Relaxed structures from a DFT study of CH3NHCH2 adsorbed on W(110)

They can include metastable forms and reference structures, such as a clean host or a free molecule. Learned potentials proposed many of the starting structures, and made any amorphous part.

A slab (C2H6NW64), relaxed in rev-vdW-DF2 with the first 32 atoms held:
73
Lattice="10.9878 0 0 -3.6626 10.3594 0 0 0 25" pbc="T T F"
W 0 0 6
W 2.747 0 6
W 5.494 0 6
W 8.241 0 6
W -0.916 2.59 6
W 1.831 2.59 6
W 4.578 2.59 6
W 7.325 2.59 6
W -1.831 5.18 6
W 0.916 5.18 6
W 3.663 5.18 6
W 6.41 5.18 6
W -2.747 7.769 6
W 0 7.769 6
W 2.747 7.769 6
W 5.494 7.769 6
W 0.916 1.295 8.243
W 3.663 1.295 8.243
W 6.41 1.295 8.243
W 9.156 1.295 8.243
W 0 3.885 8.243
W 2.747 3.885 8.243
W 5.494 3.885 8.243
W 8.241 3.885 8.243
W -0.916 6.475 8.243
W 1.831 6.475 8.243
W 4.578 6.475 8.243
W 7.325 6.475 8.243
W -1.831 9.064 8.243
W 0.916 9.064 8.243
W 3.663 9.064 8.243
W 6.41 9.064 8.243
W 0 0.001 10.49
W 2.748 0.002 10.494
W -0.914 2.589 10.484
W 1.83 2.589 10.491
W 4.581 2.583 10.487
W 7.319 2.586 10.49
W 0.916 5.181 10.482
W 3.665 5.175 10.494
W 6.407 5.182 10.5
W 9.15 5.188 10.488
W -2.739 7.776 10.477
W 0.001 7.77 10.488
W 2.752 7.769 10.485
W 5.504 7.765 10.495
W 1.832 10.357 10.49
W 4.577 10.358 10.485
W 2.723 3.874 12.644
W 8.268 3.851 12.637
W -0.919 6.472 12.647
W 6.408 9.073 12.645
W 0.917 1.29 12.662
W 3.672 1.297 12.661
W 6.413 1.308 12.662
W 9.159 1.289 12.659
W -0.005 3.886 12.66
W 5.514 3.889 12.704
W 1.838 6.462 12.652
W 4.55 6.457 12.681
W -1.827 9.068 12.652
W 0.921 9.061 12.655
W 3.67 9.057 12.654
W 7.354 6.471 12.75
C 5.532 5.514 14.519
H 5.519 4.429 14.845
N 6.861 6.107 14.887
H 4.732 5.977 15.137
H 7.487 5.368 15.229
H 6.141 7.987 15.509
C 6.798 7.19 15.89
H 7.806 7.602 16.027
H 6.405 6.812 16.848

A slab (C2H6NW64), relaxed in rev-vdW-DF2 with the first 32 atoms held:
73
Lattice="10.9878 0 0 -3.6626 10.3594 0 0 0 25" pbc="T T F"
W 0 0 6
W 2.747 0 6
W 5.494 0 6
W 8.241 0 6
W -0.916 2.59 6
W 1.831 2.59 6
W 4.578 2.59 6
W 7.325 2.59 6
W -1.831 5.18 6
W 0.916 5.18 6
W 3.663 5.18 6
W 6.41 5.18 6
W -2.747 7.769 6
W 0 7.769 6
W 2.747 7.769 6
W 5.494 7.769 6
W 0.916 1.295 8.243
W 3.663 1.295 8.243
W 6.41 1.295 8.243
W 9.156 1.295 8.243
W 0 3.885 8.243
W 2.747 3.885 8.243
W 5.494 3.885 8.243
W 8.241 3.885 8.243
W -0.916 6.475 8.243
W 1.831 6.475 8.243
W 4.578 6.475 8.243
W 7.325 6.475 8.243
W -1.831 9.064 8.243
W 0.916 9.064 8.243
W 3.663 9.064 8.243
W 6.41 9.064 8.243
W 2.747 0.002 10.491
W -0.917 2.594 10.488
W 1.829 2.592 10.487
W 4.584 2.585 10.484
W 7.315 2.597 10.493
W -1.821 5.182 10.483
W 0.917 5.18 10.486
W 3.673 5.172 10.491
W 6.417 5.176 10.487
W -2.748 7.77 10.49
W 0 7.77 10.495
W 2.747 7.768 10.487
W 5.492 7.771 10.488
W -3.66 10.358 10.489
W 1.833 10.351 10.485
W 4.576 10.358 10.487
W 3.649 1.291 12.641
W 9.2 1.262 12.646
W 2.727 3.878 12.641
W 4.581 6.499 12.641
W 7.326 6.493 12.642
W 0.921 1.289 12.665
W 6.427 1.294 12.679
W -0.017 3.872 12.662
W 5.472 3.895 12.749
W 8.248 3.866 12.682
W -0.917 6.462 12.656
W 1.835 6.473 12.654
W -1.826 9.061 12.664
W 0.928 9.072 12.657
W 3.669 9.086 12.663
W 6.418 9.061 12.668
C 6.771 3.031 14.452
H 7.767 3.418 14.821
H 6.7 1.991 14.865
N 5.653 3.861 14.943
H 5.997 4.773 15.259
H 4.388 2.292 15.53
C 4.731 3.26 15.92
H 3.859 3.92 16.03
H 5.228 3.119 16.894

A slab (C2H6NW64), relaxed in rev-vdW-DF2 with the first 32 atoms held:
73
Lattice="10.9878 0 0 -3.6626 10.3594 0 0 0 25" pbc="T T F"
W 0 0 6
W 2.747 0 6
W 5.494 0 6
W 8.241 0 6
W -0.916 2.59 6
W 1.831 2.59 6
W 4.578 2.59 6
W 7.325 2.59 6
W -1.831 5.18 6
W 0.916 5.18 6
W 3.663 5.18 6
W 6.41 5.18 6
W -2.747 7.769 6
W 0 7.769 6
W 2.747 7.769 6
W 5.494 7.769 6
W 0.916 1.295 8.243
W 3.663 1.295 8.243
W 6.41 1.295 8.243
W 9.156 1.295 8.243
W 0 3.885 8.243
W 2.747 3.885 8.243
W 5.494 3.885 8.243
W 8.241 3.885 8.243
W -0.916 6.475 8.243
W 1.831 6.475 8.243
W 4.578 6.475 8.243
W 7.325 6.475 8.243
W -1.831 9.064 8.243
W 0.916 9.064 8.243
W 3.663 9.064 8.243
W 6.41 9.064 8.243
W 2.736 0.005 10.496
W 5.487 0.001 10.486
W -0.908 2.582 10.488
W 1.833 2.586 10.5
W 4.577 2.595 10.493
W 7.325 2.589 10.48
W -1.832 5.18 10.484
W 0.922 5.182 10.491
W 3.661 5.187 10.486
W 6.411 5.181 10.49
W 0.002 7.771 10.485
W 2.746 7.771 10.49
W 5.493 7.767 10.493
W 8.24 7.768 10.489
W 4.576 10.358 10.487
W 7.315 10.353 10.477
W 9.161 1.296 12.647
W -0.023 3.909 12.644
W 5.518 3.899 12.642
W -1.831 9.049 12.64
W 0.875 1.31 12.748
W 3.694 1.32 12.694
W 6.405 1.31 12.65
W 2.729 3.879 12.699
W 8.245 3.884 12.657
W -0.917 6.477 12.659
W 1.828 6.461 12.66
W 4.57 6.475 12.661
W 7.323 6.479 12.662
W 0.903 9.074 12.656
W 3.656 9.07 12.654
W 6.406 9.061 12.655
C 2.765 2.234 14.551
H 2.65 3.332 14.809
N 1.462 1.575 14.882
H 1.674 0.629 15.223
H 3.567 1.905 15.246
H 0.38 3.274 15.513
C 0.628 2.268 15.887
H -0.307 1.71 16.026
H 1.169 2.355 16.844

A slab (C2H6NW64), relaxed in rev-vdW-DF2 with the first 32 atoms held:
73
Lattice="10.9878 0 0 -3.6626 10.3594 0 0 0 25" pbc="T T F"
W 0 0 6
W 2.747 0 6
W 5.494 0 6
W 8.241 0 6
W -0.916 2.59 6
W 1.831 2.59 6
W 4.578 2.59 6
W 7.325 2.59 6
W -1.831 5.18 6
W 0.916 5.18 6
W 3.663 5.18 6
W 6.41 5.18 6
W -2.747 7.769 6
W 0 7.769 6
W 2.747 7.769 6
W 5.494 7.769 6
W 0.916 1.295 8.243
W 3.663 1.295 8.243
W 6.41 1.295 8.243
W 9.156 1.295 8.243
W 0 3.885 8.243
W 2.747 3.885 8.243
W 5.494 3.885 8.243
W 8.241 3.885 8.243
W -0.916 6.475 8.243
W 1.831 6.475 8.243
W 4.578 6.475 8.243
W 7.325 6.475 8.243
W -1.831 9.064 8.243
W 0.916 9.064 8.243
W 3.663 9.064 8.243
W 6.41 9.064 8.243
W -0.001 0.007 10.486
W 2.748 0.001 10.49
W 5.493 0.001 10.484
W 8.247 0.002 10.491
W -0.917 2.592 10.49
W 1.83 2.588 10.493
W 4.577 2.588 10.489
W 7.327 2.592 10.485
W 0.914 5.179 10.487
W 3.653 5.173 10.477
W 6.398 5.184 10.496
W 9.15 5.18 10.486
W -2.748 7.774 10.493
W 0 7.769 10.48
W 2.754 7.761 10.488
W 5.496 7.766 10.5
W 5.494 3.87 12.64
W 1.835 6.476 12.648
W -1.807 9.078 12.642
W 3.64 9.088 12.644
W 0.908 1.295 12.661
W 3.661 1.3 12.662
W 6.408 1.297 12.658
W 9.153 1.281 12.66
W -0.006 3.89 12.654
W 2.744 3.881 12.655
W 8.228 3.895 12.656
W -0.92 6.49 12.65
W 4.537 6.49 12.748
W 7.357 6.5 12.694
W 0.92 9.064 12.657
W 6.392 9.059 12.698
C 6.433 7.416 14.552
H 6.318 8.515 14.805
N 5.127 6.761 14.882
H 5.337 5.814 15.221
H 7.232 7.089 15.251
H 4.048 8.46 15.511
C 4.297 7.456 15.888
H 3.363 6.897 16.033
H 4.841 7.548 16.843
